Relaxed point defects in GdNiO3 (Pnma)

Each is one defect in a periodic cell, named by the atoms that it adds and removes. Nearby atoms may have rearranged, and its site needn't be the most stable one. Unless it was free, the lattice is the bulk crystal's, which may come from another functional.

One interstitial O atom (Gd4Ni4O13, net moment 32 μB), relaxed in r2SCAN with the lattice free:
21
Lattice="0.0386 -0.0286 5.2828 5.6888 0.079 0.042 0.1418 7.5529 5.2424" pbc="T T T"
O 1.816 0.309 1.096
O 4.575 0.44 1.649
Gd 0.444 1.801 2.627
Ni 2.947 0.053 2.653
Ni 3.133 3.884 2.741
O 2.742 1.911 3.127
O 1.404 4.203 3.6
O 4.179 4.365 4.257
O 5.459 1.996 4.787
Gd 2.605 5.824 5.126
Ni 5.678 3.839 5.231
Ni 0.159 7.543 5.242
Gd 3.304 1.8 5.365
O 0.348 5.593 5.713
O 1.372 2.974 6.092
O 2.475 3.796 6.324
O 4.776 3.525 7.1
O 3.293 5.804 7.429
Gd 5.553 5.721 8.002
O 1.396 7.238 8.907
O 4.172 7.298 9.464

One O vacancy (Gd16Ni16O47, net moment 130 μB), relaxed in r2SCAN:
79
Lattice="0 0 -10.4963 5.4658 7.4814 5.2482 5.4658 -7.4814 -5.2482" pbc="T T T"
Gd 5.772 -5.713 -13.276
O 3.941 -3.309 -11.544
O 5.372 -5.515 -11.021
Gd 2.356 -1.866 -10.584
Ni 5.473 -7.448 -10.507
Ni 5.484 -0.012 -10.499
Ni 5.43 -3.727 -10.422
Gd 7.983 -1.77 -10.427
O 5.692 -1.904 -10.046
O 7.067 -4.056 -9.528
O 1.625 0.321 -9.469
O 7.131 0.356 -9.416
O 9.798 0.302 -8.956
O 4.331 -4.108 -8.855
O 4.368 0.344 -8.923
O 2.859 -1.897 -8.351
O 8.311 -1.84 -8.236
Gd 5.803 -5.627 -7.92
Ni 8.189 -3.752 -7.867
Ni 2.735 0.011 -7.871
Gd 5.851 1.86 -7.949
Gd 5.114 -1.863 -7.784
Ni 8.202 0.024 -7.841
O 2.551 1.949 -7.379
O 8.115 1.871 -7.39
O 6.559 -3.404 -6.8
O 1.103 -0.331 -6.831
O 6.561 -0.326 -6.815
O 6.562 4.1 -6.804
O 3.806 -3.384 -6.303
O 3.842 -0.325 -6.29
O 9.297 -0.316 -6.305
O 3.747 4.109 -6.335
O 5.345 -5.611 -5.687
O 5.34 1.88 -5.721
Gd 7.848 -1.864 -5.351
Gd 2.374 -1.847 -5.333
Ni 5.465 0.015 -5.253
Ni 5.448 3.747 -5.257
Ni 5.464 -3.73 -5.235
Gd 3.077 1.87 -5.165
Gd 8.557 1.865 -5.155
O 5.579 -1.853 -4.795
O 5.52 5.612 -4.779
O 1.635 0.364 -4.183
O 7.078 0.354 -4.205
O 7.117 3.41 -4.183
O 7.084 -4.115 -4.109
O 4.377 0.321 -3.653
O 9.819 0.353 -3.693
O 4.348 3.403 -3.697
O 4.406 -4.046 -3.644
O 8.26 -1.927 -3.103
O 2.835 -1.825 -3.099
Gd 5.814 1.89 -2.721
Ni 2.751 -3.721 -2.614
Gd 5.062 -1.779 -2.592
Ni 2.714 0.013 -2.622
Ni 8.187 -0.007 -2.631
Ni 8.191 3.747 -2.619
Gd 5.12 5.606 -2.519
O 2.604 1.846 -2.154
O 8.065 1.893 -2.154
O 6.597 -0.408 -1.555
O 1.082 -0.348 -1.589
O 6.572 4.09 -1.58
O 3.812 -0.336 -1.063
O 9.321 -0.323 -1.079
O 3.863 4.064 -1.013
O 5.374 1.877 -0.485
Ni 5.483 3.734 -0.007
Gd 3.101 1.853 0.075
Gd 8.535 1.903 0.062
O 5.569 5.595 0.45
O 7.092 3.41 1.032
O 4.431 3.365 1.552
Ni 2.809 3.716 2.569
Gd 5.104 5.612 2.681
Ni 5.46 7.475 5.226
